Relaxed structures from a DFT study of Ni(Me-amd)2 adsorbed on Al/Ni-terminated NiAl(110) precovered with 4.9 CN per nm²

They can include metastable forms and reference structures, such as a clean host or a free molecule. Learned potentials proposed many of the starting structures, and made any amorphous part.

A slab (Al56C16H18N12Ni57), relaxed in rev-vdW-DF2 with the first 56 atoms held:
159
Lattice="14.112 0 0 -4.704 11.6418 0 0 0 25" pbc="T T F"
Ni 0 0 6
Ni 7.056 0 6
Al 4.704 0.832 6
Al 11.76 0.832 6
Ni 2.352 1.663 6
Ni 9.408 1.663 6
Al 0 2.495 6
Al 7.056 2.495 6
Ni 4.704 3.326 6
Ni 11.76 3.326 6
Al 2.352 4.158 6
Al 9.408 4.158 6
Ni 0 4.989 6
Ni 7.056 4.989 6
Al -2.352 5.821 6
Al 4.704 5.821 6
Ni 2.352 6.652 6
Ni 9.408 6.652 6
Al 0 7.484 6
Al 7.056 7.484 6
Ni -2.352 8.316 6
Ni 4.704 8.316 6
Al 2.352 9.147 6
Al 9.408 9.147 6
Ni 0 9.979 6
Ni 7.056 9.979 6
Al -2.352 10.81 6
Al 4.704 10.81 6
Ni 3.528 0 8.037
Ni 10.584 0 8.037
Al 1.176 0.832 8.037
Al 8.232 0.832 8.037
Ni 5.88 1.663 8.037
Ni 12.936 1.663 8.037
Al 3.528 2.495 8.037
Al 10.584 2.495 8.037
Ni 1.176 3.326 8.037
Ni 8.232 3.326 8.037
Al -1.176 4.158 8.037
Al 5.88 4.158 8.037
Ni 3.528 4.989 8.037
Ni 10.584 4.989 8.037
Al 1.176 5.821 8.037
Al 8.232 5.821 8.037
Ni -1.176 6.652 8.037
Ni 5.88 6.652 8.037
Al 3.528 7.484 8.037
Al 10.584 7.484 8.037
Ni 1.176 8.316 8.037
Ni 8.232 8.316 8.037
Al -1.176 9.147 8.037
Al 5.88 9.147 8.037
Ni -3.528 9.979 8.037
Ni 3.528 9.979 8.037
Al 1.176 10.81 8.037
Al 8.232 10.81 8.037
Al 4.711 0.814 10.039
Al 11.775 0.829 10.021
Al -0.004 2.518 9.995
Al 7.057 2.492 10.027
Al 9.39 4.135 10.021
Al 2.385 4.15 10.01
Al 11.743 5.809 10
Al -0.045 7.457 10.014
Al 7.033 7.476 10.033
Al 2.39 9.162 10.03
Al 9.43 9.162 10.006
Al -2.342 10.846 10.03
Al 4.724 10.786 10.012
Ni 9.433 1.64 10.111
Ni 4.736 3.332 10.146
Ni 11.721 3.316 10.107
Ni 0.028 5.004 10.127
Al 4.692 5.821 10.065
Ni -2.334 8.334 10.117
Ni 4.665 8.264 10.12
Ni 7.113 10.017 10.11
Ni 2.336 11.621 10.089
Ni 0.002 0.028 10.214
Ni 2.35 1.678 10.167
Ni 7.052 4.982 10.19
Ni 2.332 6.622 10.158
Ni 9.377 6.652 10.157
Ni -0.005 9.984 10.153
Ni 1.167 8.289 11.773
Ni 1.122 3.454 11.928
Ni 8.211 8.375 11.907
Ni -3.437 9.971 11.918
Ni 6.002 1.494 12.008
Ni 12.961 1.751 11.974
Ni 8.203 3.3 11.962
Ni 10.564 5.005 11.987
Ni 3.466 5.067 12.013
Ni -1.25 6.594 12.008
Al 5.86 9.179 12.046
Ni 3.591 9.982 12.044
Ni -1.094 11.532 12.047
Ni 5.897 11.612 12.023
Al 8.287 0.742 12.065
Al 3.702 2.351 12.108
Al -1.237 4.2 12.123
Ni 5.768 6.777 12.076
Al 10.642 7.418 12.114
Al 1.103 0.958 12.22
Al 10.614 2.356 12.15
Al 5.801 4.335 12.206
Al 8.28 5.804 12.189
Al -1.111 9.06 12.315
Al 1.239 10.712 12.333
Al 8.196 10.931 12.258
Al 1.077 5.898 12.4
Al 3.457 7.521 12.384
C 2.292 3.691 13.285
C 9.165 9.581 13.326
C 9.901 4.012 13.376
C 6.341 2.535 13.457
N 9.911 8.615 13.485
C 2.657 0.19 13.574
C 6.821 6.694 13.573
C 12.955 2.513 13.663
N 3.431 3.553 13.717
C 6.573 11.449 13.752
N 9.62 2.947 13.887
N 6.425 3.608 13.996
C -0.935 6.916 13.989
C 3.126 9.713 14.025
N 7.834 6.399 14.143
N -0.827 8.421 14.137
N 1.68 10.15 14.141
N 1.691 0.589 14.167
N 0.511 6.478 14.185
N 3.025 8.208 14.166
Ni 1.097 8.311 14.173
N -1.159 3.131 14.67
H 11.181 6.67 14.8
N 7.068 11.307 14.814
H -1.949 5.201 14.853
H 4.101 11.432 14.922
C -1.913 6.29 14.964
H 5.036 9.954 15.012
C 4.017 10.347 15.065
H 0.276 11.36 15.128
H 3.621 6.483 15.21
C 3.666 7.572 15.338
H -1.306 10.114 15.292
C 1.297 10.992 15.293
H 6.654 0.233 15.366
H 1.884 5.443 15.405
C 0.831 5.745 15.432
H 4.731 7.845 15.396
H -2.478 8.797 15.435
C -1.405 9.026 15.355
H 0.222 4.832 15.511
H -1.647 6.502 16.013
H 3.644 10.169 16.087
H 0.668 6.36 16.333
H 3.184 7.845 16.291
H -0.905 8.68 16.275
H 1.334 10.451 16.252

A slab (Al56C16H18N12Ni57), relaxed in rev-vdW-DF2 with the first 56 atoms held:
159
Lattice="14.112 0 0 -4.704 11.6418 0 0 0 25" pbc="T T F"
Ni 0 0 6
Ni 7.056 0 6
Al 4.704 0.832 6
Al 11.76 0.832 6
Ni 2.352 1.663 6
Ni 9.408 1.663 6
Al 0 2.495 6
Al 7.056 2.495 6
Ni 4.704 3.326 6
Ni 11.76 3.326 6
Al 2.352 4.158 6
Al 9.408 4.158 6
Ni 0 4.989 6
Ni 7.056 4.989 6
Al -2.352 5.821 6
Al 4.704 5.821 6
Ni 2.352 6.652 6
Ni 9.408 6.652 6
Al 0 7.484 6
Al 7.056 7.484 6
Ni -2.352 8.316 6
Ni 4.704 8.316 6
Al 2.352 9.147 6
Al 9.408 9.147 6
Ni 0 9.979 6
Ni 7.056 9.979 6
Al -2.352 10.81 6
Al 4.704 10.81 6
Ni 3.528 0 8.037
Ni 10.584 0 8.037
Al 1.176 0.832 8.037
Al 8.232 0.832 8.037
Ni 5.88 1.663 8.037
Ni 12.936 1.663 8.037
Al 3.528 2.495 8.037
Al 10.584 2.495 8.037
Ni 1.176 3.326 8.037
Ni 8.232 3.326 8.037
Al -1.176 4.158 8.037
Al 5.88 4.158 8.037
Ni 3.528 4.989 8.037
Ni 10.584 4.989 8.037
Al 1.176 5.821 8.037
Al 8.232 5.821 8.037
Ni -1.176 6.652 8.037
Ni 5.88 6.652 8.037
Al 3.528 7.484 8.037
Al 10.584 7.484 8.037
Ni 1.176 8.316 8.037
Ni 8.232 8.316 8.037
Al -1.176 9.147 8.037
Al 5.88 9.147 8.037
Ni -3.528 9.979 8.037
Ni 3.528 9.979 8.037
Al 1.176 10.81 8.037
Al 8.232 10.81 8.037
Al 4.673 0.828 10.036
Al 11.76 0.846 10.01
Al 0.014 2.503 9.977
Al 7.049 2.488 10.002
Al 2.363 4.188 10.049
Al 9.401 4.158 10.009
Al 4.694 5.826 10.025
Al 11.729 5.827 10.019
Al -0.037 7.45 10.025
Al 7.034 7.492 9.997
Al 2.383 9.171 10.009
Al 9.423 9.15 10.043
Al 4.72 10.822 10.007
Ni 2.354 1.682 10.136
Ni 9.425 1.679 10.139
Ni 11.765 3.338 10.145
Ni -0.006 4.994 10.128
Ni 9.354 6.618 10.108
Ni -2.316 8.356 10.124
Ni 7.071 9.984 10.148
Al -2.34 10.808 10.052
Ni -4.7 11.631 10.124
Ni 2.321 11.631 10.128
Ni 4.714 3.331 10.166
Ni 7.044 4.994 10.207
Ni 2.37 6.646 10.161
Ni 4.681 8.308 10.152
Ni -0.008 9.982 10.159
Ni 1.193 8.298 11.77
Ni 5.855 1.61 11.921
Ni 12.995 1.654 11.875
Ni 8.252 3.309 11.921
Ni 1.168 3.377 11.922
Ni 5.835 6.694 11.94
Ni 8.235 8.261 11.916
Ni 10.635 0.013 12.007
Ni 10.533 4.971 12.036
Ni -1.242 6.61 12.023
Al 10.606 7.449 12.04
Ni 3.562 10.02 11.992
Al 1.274 0.716 12.103
Al 8.294 0.744 12.093
Ni 3.524 5.107 12.063
Al 5.807 9.265 12.129
Ni -3.438 9.885 12.07
Ni -1.096 11.519 12.056
Al 3.47 2.627 12.192
Al 10.613 2.569 12.186
Al -1.241 4.241 12.159
Al 5.815 4.217 12.208
Al 8.261 5.769 12.244
Al 8.195 10.816 12.176
Al 1.145 5.859 12.324
Al 1.222 10.716 12.326
Al 3.482 7.572 12.396
Al -1.126 9.055 12.363
C -0.296 2.919 13.341
C 6.751 2.866 13.328
N 0.406 1.901 13.404
C 6.692 7.998 13.371
N 7.49 1.891 13.477
N 7.405 7.004 13.506
C 3.6 0.893 13.571
C 10.806 0.937 13.584
C 9.731 10.193 13.612
C 9.716 4.871 13.71
C 4.301 5.048 13.742
C -0.81 6.873 13.993
C 3.179 9.794 13.974
N 0.645 6.463 14.123
N 1.723 10.194 14.143
N 3.515 1.936 14.159
Ni 1.187 8.33 14.16
N 3.117 8.289 14.186
N -0.738 8.379 14.153
N 8.755 10.552 14.208
N 10.845 1.927 14.252
N 9.208 4.852 14.776
N 4.87 4.971 14.776
H 5.148 10.172 14.81
H 4.09 11.583 14.8
H -1.759 5.118 14.862
H 11.354 6.556 14.889
C 4.107 10.497 14.947
C -1.724 6.208 14.999
H 2.061 5.305 15.17
H -1.363 10.074 15.224
C 1.026 5.646 15.299
C -1.383 8.983 15.337
H 0.302 11.237 15.291
H 6.646 0.24 15.43
H 0.393 4.748 15.367
H -2.441 8.683 15.402
C 1.357 10.952 15.357
C 3.608 7.801 15.493
H 3.476 6.721 15.556
H 4.686 8.001 15.605
H -1.413 6.404 16.04
H 3.836 10.312 15.999
H 0.945 6.201 16.248
H 3.076 8.277 16.334
H -0.886 8.709 16.282
H 1.509 10.371 16.282

A slab (Al56C16H18N12Ni57), relaxed in rev-vdW-DF2 with the first 56 atoms held:
159
Lattice="14.112 0 0 -4.704 11.6418 0 0 0 25" pbc="T T F"
Ni 0 0 6
Ni 7.056 0 6
Al 4.704 0.832 6
Al 11.76 0.832 6
Ni 2.352 1.663 6
Ni 9.408 1.663 6
Al 0 2.495 6
Al 7.056 2.495 6
Ni 4.704 3.326 6
Ni 11.76 3.326 6
Al 2.352 4.158 6
Al 9.408 4.158 6
Ni 0 4.989 6
Ni 7.056 4.989 6
Al -2.352 5.821 6
Al 4.704 5.821 6
Ni 2.352 6.652 6
Ni 9.408 6.652 6
Al 0 7.484 6
Al 7.056 7.484 6
Ni -2.352 8.316 6
Ni 4.704 8.316 6
Al 2.352 9.147 6
Al 9.408 9.147 6
Ni 0 9.979 6
Ni 7.056 9.979 6
Al -2.352 10.81 6
Al 4.704 10.81 6
Ni 3.528 0 8.037
Ni 10.584 0 8.037
Al 1.176 0.832 8.037
Al 8.232 0.832 8.037
Ni 5.88 1.663 8.037
Ni 12.936 1.663 8.037
Al 3.528 2.495 8.037
Al 10.584 2.495 8.037
Ni 1.176 3.326 8.037
Ni 8.232 3.326 8.037
Al -1.176 4.158 8.037
Al 5.88 4.158 8.037
Ni 3.528 4.989 8.037
Ni 10.584 4.989 8.037
Al 1.176 5.821 8.037
Al 8.232 5.821 8.037
Ni -1.176 6.652 8.037
Ni 5.88 6.652 8.037
Al 3.528 7.484 8.037
Al 10.584 7.484 8.037
Ni 1.176 8.316 8.037
Ni 8.232 8.316 8.037
Al -1.176 9.147 8.037
Al 5.88 9.147 8.037
Ni -3.528 9.979 8.037
Ni 3.528 9.979 8.037
Al 1.176 10.81 8.037
Al 8.232 10.81 8.037
Al 4.734 0.843 10.05
Al 11.767 0.828 9.994
Al 0.011 2.514 10.03
Al 7.07 2.473 10.014
Al 2.37 4.14 10.035
Al 9.42 4.152 10.012
Al 4.699 5.809 10.031
Al -2.348 5.858 10.021
Al 0.029 7.488 9.989
Al 7.061 7.456 10.007
Al 9.413 9.134 10.014
Al 2.356 9.157 10.047
Al -2.404 10.782 10.012
Al 4.681 10.793 10.036
Ni 0.007 0.016 10.108
Ni 9.449 1.691 10.104
Ni 4.684 3.303 10.109
Ni -0.003 4.987 10.121
Ni 7.081 4.961 10.092
Ni 2.378 6.668 10.124
Ni 9.409 6.65 10.137
Ni 2.317 11.595 10.108
Ni 2.355 1.663 10.166
Ni 11.747 3.331 10.18
Ni -2.299 8.348 10.237
Ni 4.721 8.299 10.179
Ni -0.03 9.963 10.157
Ni 7.028 9.962 10.159
Ni -1.213 11.573 11.797
Ni 10.558 0.043 11.909
Ni 12.987 1.629 11.899
Ni 5.855 6.635 11.931
Ni -1.102 6.702 11.906
Al 8.205 0.854 12.048
Ni 5.947 1.676 12.047
Ni 1.264 3.218 12.029
Ni 8.248 3.3 12.023
Ni 3.631 4.86 12.038
Ni 10.618 5.003 11.973
Ni 8.218 8.324 11.985
Ni 1.163 8.394 11.956
Ni -3.607 9.964 12.045
Al 5.928 4.095 12.073
Al 1.314 5.663 12.058
Al 8.265 5.688 12.111
Ni 3.413 10.092 12.084
Al 8.284 10.736 12.114
Al 10.526 2.585 12.237
Al -1.229 4.201 12.165
Al 3.485 7.617 12.197
Al 10.544 7.556 12.195
Al 5.924 9.115 12.202
Al 1.219 0.773 12.32
Al 3.595 2.406 12.321
Al 1.099 10.867 12.368
Al -1.328 9.251 12.61
C 11.487 1.26 13.335
C 7.491 7.326 13.335
N 0.498 6.78 13.383
C -0.184 7.805 13.411
N 12.226 0.284 13.472
C 0.324 3.548 13.562
C 3.629 5.863 13.564
C 10.722 5.868 13.584
C 4.435 9.944 13.597
C 8.917 3.199 13.759
N 7.161 6.257 13.822
C 5.469 1.378 14.017
C -3.421 10.384 14.048
N 4.042 1.867 14.132
Ni 3.375 0.062 14.2
N 1.447 0.243 14.174
N -0.64 3.944 14.158
N 3.557 6.905 14.154
N 5.439 9.631 14.173
N 0.607 11.515 14.158
N 10.761 6.841 14.272
N -2.009 9.912 14.316
N 9.384 3.11 14.839
H 8.658 10.226 14.805
H 6.502 3.056 14.925
H 9.585 8.72 14.877
H 7.396 1.553 14.985
C 9.653 9.806 14.993
C 6.387 1.973 15.055
H 2.69 3.14 15.114
H 1.132 9.769 15.203
H 1.06 1.964 15.319
C 3.696 2.735 15.276
H 4.384 3.593 15.339
C 1.227 10.856 15.329
H -0.196 0.724 15.442
C 0.891 0.886 15.378
H 2.304 11.08 15.382
C -1.744 9.311 15.641
H -0.708 8.956 15.668
H -2.396 8.442 15.803
H 9.894 10.015 16.049
H 6.022 1.792 16.081
H 3.717 2.201 16.241
H 1.355 0.508 16.305
H 0.762 11.148 16.284
H -1.892 10.031 16.465

A slab (Al56C16H18N12Ni57), relaxed in rev-vdW-DF2 with the first 56 atoms held:
159
Lattice="14.112 0 0 -4.704 11.6418 0 0 0 25" pbc="T T F"
Ni 0 0 6
Ni 7.056 0 6
Al 4.704 0.832 6
Al 11.76 0.832 6
Ni 2.352 1.663 6
Ni 9.408 1.663 6
Al 0 2.495 6
Al 7.056 2.495 6
Ni 4.704 3.326 6
Ni 11.76 3.326 6
Al 2.352 4.158 6
Al 9.408 4.158 6
Ni 0 4.989 6
Ni 7.056 4.989 6
Al -2.352 5.821 6
Al 4.704 5.821 6
Ni 2.352 6.652 6
Ni 9.408 6.652 6
Al 0 7.484 6
Al 7.056 7.484 6
Ni -2.352 8.316 6
Ni 4.704 8.316 6
Al 2.352 9.147 6
Al 9.408 9.147 6
Ni 0 9.979 6
Ni 7.056 9.979 6
Al -2.352 10.81 6
Al 4.704 10.81 6
Ni 3.528 0 8.037
Ni 10.584 0 8.037
Al 1.176 0.832 8.037
Al 8.232 0.832 8.037
Ni 5.88 1.663 8.037
Ni 12.936 1.663 8.037
Al 3.528 2.495 8.037
Al 10.584 2.495 8.037
Ni 1.176 3.326 8.037
Ni 8.232 3.326 8.037
Al -1.176 4.158 8.037
Al 5.88 4.158 8.037
Ni 3.528 4.989 8.037
Ni 10.584 4.989 8.037
Al 1.176 5.821 8.037
Al 8.232 5.821 8.037
Ni -1.176 6.652 8.037
Ni 5.88 6.652 8.037
Al 3.528 7.484 8.037
Al 10.584 7.484 8.037
Ni 1.176 8.316 8.037
Ni 8.232 8.316 8.037
Al -1.176 9.147 8.037
Al 5.88 9.147 8.037
Ni -3.528 9.979 8.037
Ni 3.528 9.979 8.037
Al 1.176 10.81 8.037
Al 8.232 10.81 8.037
Al 4.674 0.84 10.033
Al 11.765 0.838 10.023
Al 0.011 2.503 10.01
Al 7.043 2.493 10.004
Al 2.351 4.193 10.05
Al 9.39 4.17 10.008
Al 4.679 5.818 10.007
Al 11.731 5.807 10.018
Al -0.044 7.46 10.022
Al 7.032 7.488 10.026
Al 9.415 9.139 9.997
Al 2.385 9.185 10.013
Al -2.315 10.813 10.023
Al 4.729 10.828 10.019
Ni 7.04 0.003 10.129
Ni 2.352 1.705 10.139
Ni 11.736 3.313 10.127
Ni 0.007 5.009 10.107
Ni 9.368 6.643 10.144
Ni -2.342 8.319 10.122
Ni -4.679 11.632 10.106
Ni 9.43 1.689 10.151
Ni 4.688 3.327 10.179
Ni 7.024 4.986 10.19
Ni 2.358 6.663 10.155
Ni 4.669 8.313 10.155
Ni -0.004 9.994 10.15
Ni 7.069 9.972 10.172
Ni 1.175 8.325 11.764
Ni 5.846 1.627 11.925
Ni 12.941 1.7 11.936
Ni 8.252 3.319 11.921
Ni 5.735 6.674 11.934
Ni 8.264 8.319 11.938
Ni -3.442 9.951 11.92
Ni 1.105 3.49 12.001
Ni 10.516 4.966 12.05
Ni -1.235 6.597 12.019
Ni 3.575 10.033 12.006
Ni -1.1 11.544 12.047
Ni 5.96 11.639 12.046
Al 1.281 0.71 12.081
Al 8.299 0.758 12.1
Al -1.233 4.21 12.084
Ni 3.484 5.138 12.059
Al 10.648 7.398 12.117
Al 8.242 10.873 12.142
Al 10.61 2.579 12.227
Al 3.412 2.674 12.217
Al 5.791 4.226 12.202
Al 8.217 5.785 12.196
Al 5.816 9.233 12.157
Al -1.137 9.083 12.316
Al 1.222 10.743 12.316
Al 1.12 5.914 12.36
Al 3.431 7.602 12.409
C 0.427 2.406 13.293
C 6.743 2.89 13.325
C 7.203 7.064 13.349
C 9.796 8.723 13.37
N 7.481 1.913 13.476
N 9.145 9.765 13.492
C 3.62 0.912 13.559
C 10.815 0.926 13.62
N 6.443 8 13.576
N 0.173 1.278 13.705
C 9.681 4.936 13.714
C 4.26 5.068 13.739
C -0.849 6.92 13.992
C 3.161 9.813 13.985
N 3.536 1.956 14.149
N -0.781 8.429 14.124
N 1.706 10.229 14.135
N 0.604 6.514 14.151
N 3.079 8.311 14.204
Ni 1.152 8.373 14.161
N 10.848 1.928 14.272
N 4.805 4.986 14.785
N 9.149 4.97 14.769
H 5.121 10.172 14.843
H 4.078 11.596 14.818
H -1.812 5.179 14.867
H 11.309 6.621 14.885
C -1.772 6.269 14.999
C 4.084 10.509 14.968
H 2.002 5.346 15.209
H -1.419 10.141 15.161
C 0.965 5.684 15.321
C -1.416 9.053 15.304
C 1.334 10.984 15.349
H 0.28 11.269 15.279
H 6.624 0.272 15.428
H 0.336 4.781 15.364
H -2.465 8.733 15.399
C 3.561 7.816 15.512
H 3.422 6.737 15.568
H 4.639 8.007 15.626
H -1.463 6.472 16.039
H 3.799 10.328 16.016
H -0.894 8.818 16.247
H 0.864 6.224 16.276
H 1.48 10.4 16.272
H 3.027 8.291 16.352

A slab (Al56C16H18N12Ni57), relaxed in rev-vdW-DF2 with the first 56 atoms held:
159
Lattice="14.112 0 0 -4.704 11.6418 0 0 0 25" pbc="T T F"
Ni 0 0 6
Ni 7.056 0 6
Al 4.704 0.832 6
Al 11.76 0.832 6
Ni 2.352 1.663 6
Ni 9.408 1.663 6
Al 0 2.495 6
Al 7.056 2.495 6
Ni 4.704 3.326 6
Ni 11.76 3.326 6
Al 2.352 4.158 6
Al 9.408 4.158 6
Ni 0 4.989 6
Ni 7.056 4.989 6
Al -2.352 5.821 6
Al 4.704 5.821 6
Ni 2.352 6.652 6
Ni 9.408 6.652 6
Al 0 7.484 6
Al 7.056 7.484 6
Ni -2.352 8.316 6
Ni 4.704 8.316 6
Al 2.352 9.147 6
Al 9.408 9.147 6
Ni 0 9.979 6
Ni 7.056 9.979 6
Al -2.352 10.81 6
Al 4.704 10.81 6
Ni 3.528 0 8.037
Ni 10.584 0 8.037
Al 1.176 0.832 8.037
Al 8.232 0.832 8.037
Ni 5.88 1.663 8.037
Ni 12.936 1.663 8.037
Al 3.528 2.495 8.037
Al 10.584 2.495 8.037
Ni 1.176 3.326 8.037
Ni 8.232 3.326 8.037
Al -1.176 4.158 8.037
Al 5.88 4.158 8.037
Ni 3.528 4.989 8.037
Ni 10.584 4.989 8.037
Al 1.176 5.821 8.037
Al 8.232 5.821 8.037
Ni -1.176 6.652 8.037
Ni 5.88 6.652 8.037
Al 3.528 7.484 8.037
Al 10.584 7.484 8.037
Ni 1.176 8.316 8.037
Ni 8.232 8.316 8.037
Al -1.176 9.147 8.037
Al 5.88 9.147 8.037
Ni -3.528 9.979 8.037
Ni 3.528 9.979 8.037
Al 1.176 10.81 8.037
Al 8.232 10.81 8.037
Al 4.709 0.822 10.039
Al 11.763 0.857 10.016
Al -0.005 2.491 10.037
Al 7.047 2.529 10.015
Al 2.324 4.154 10.031
Al 9.41 4.2 10.029
Al 4.702 5.829 10.05
Al -0.046 7.488 10.022
Al 7.021 7.506 10.045
Al 2.371 9.147 10.036
Al 9.411 9.15 9.991
Al -2.373 10.821 10.016
Al 4.729 10.836 10.022
Ni 2.381 1.689 10.112
Ni 9.402 1.694 10.07
Ni 11.74 3.356 10.063
Ni -0.028 5 10.103
Al 11.743 5.816 10.055
Ni 2.338 6.644 10.109
Ni 9.379 6.668 10.119
Ni -2.372 8.313 10.121
Ni 7.07 9.986 10.136
Ni 9.369 11.615 10.056
Ni 7.079 0.033 10.172
Ni 4.682 3.318 10.184
Ni 7.037 5.018 10.168
Ni 4.711 8.356 10.165
Ni 0.014 9.966 10.161
Ni 8.312 3.331 11.907
Ni 1.056 8.301 11.945
Ni 8.253 8.344 11.898
Ni -3.538 10.009 11.943
Ni 10.625 0.057 11.961
Ni 5.94 1.663 11.954
Ni 12.926 1.672 11.974
Ni 1.093 3.253 12.024
Ni 3.522 4.978 11.991
Ni 3.615 10.131 12.018
Ni -1.311 11.613 11.969
Al 1.107 0.822 12.121
Al 10.66 2.461 12.14
Ni 10.618 4.917 12.087
Al 1.096 5.862 12.095
Ni -1.177 6.582 12.075
Ni 5.882 6.689 12.089
Al 3.575 7.399 12.1
Al 10.629 7.38 12.11
Al 1.247 10.733 12.149
Al 3.486 2.48 12.235
Al -1.196 4.103 12.166
Al 5.808 4.274 12.197
Al 8.156 5.869 12.191
Al -1.242 9.218 12.201
Al 8.39 0.845 12.255
Al 5.874 9.306 12.3
Al 8.173 10.945 12.263
C 2.625 9.122 13.194
C 4.418 1.111 13.34
C 6.829 3.024 13.338
N 1.908 4.771 13.383
C 9.104 9.562 13.375
N 9.783 8.532 13.454
N 5.099 0.117 13.569
N 7.611 2.103 13.586
C 2.58 3.732 13.605
C 9.67 5.201 13.628
C -1.097 7.556 13.634
N 2.378 7.984 13.621
C 5.949 7.602 13.68
N 8.721 5.566 14.261
N -1.105 8.58 14.256
N 5.945 8.564 14.388
H -0.462 4.159 14.696
H -2.469 11.307 14.727
H 13.104 1.548 15.076
Ni 2.894 3.234 15.587
H 2.342 6.499 15.63
C 2.419 0.081 15.738
N 4.825 3.108 15.669
C -0.068 4.245 15.738
H 5.622 1.172 15.785
N 2.11 1.488 15.833
N 3.695 4.936 15.836
C 0.893 2.009 15.936
H 0.257 5.284 15.88
H 13.843 0.188 15.954
C -0.41 1.276 15.962
N 1.019 3.345 16.003
H -1.225 11.557 15.967
C 4.884 4.407 16.05
H 6.986 4.819 16.081
H 3.978 7.01 16.068
C 3.216 6.232 16.238
C 5.667 2.126 16.323
H 6.72 2.454 16.325
H -0.916 4.057 16.419
H -2.88 11.136 16.458
C 6.076 5.089 16.636
H 5.963 6.179 16.596
H 13.119 1.555 16.853
H 2.924 6.246 17.303
H 5.362 1.948 17.372
H 6.213 4.792 17.688
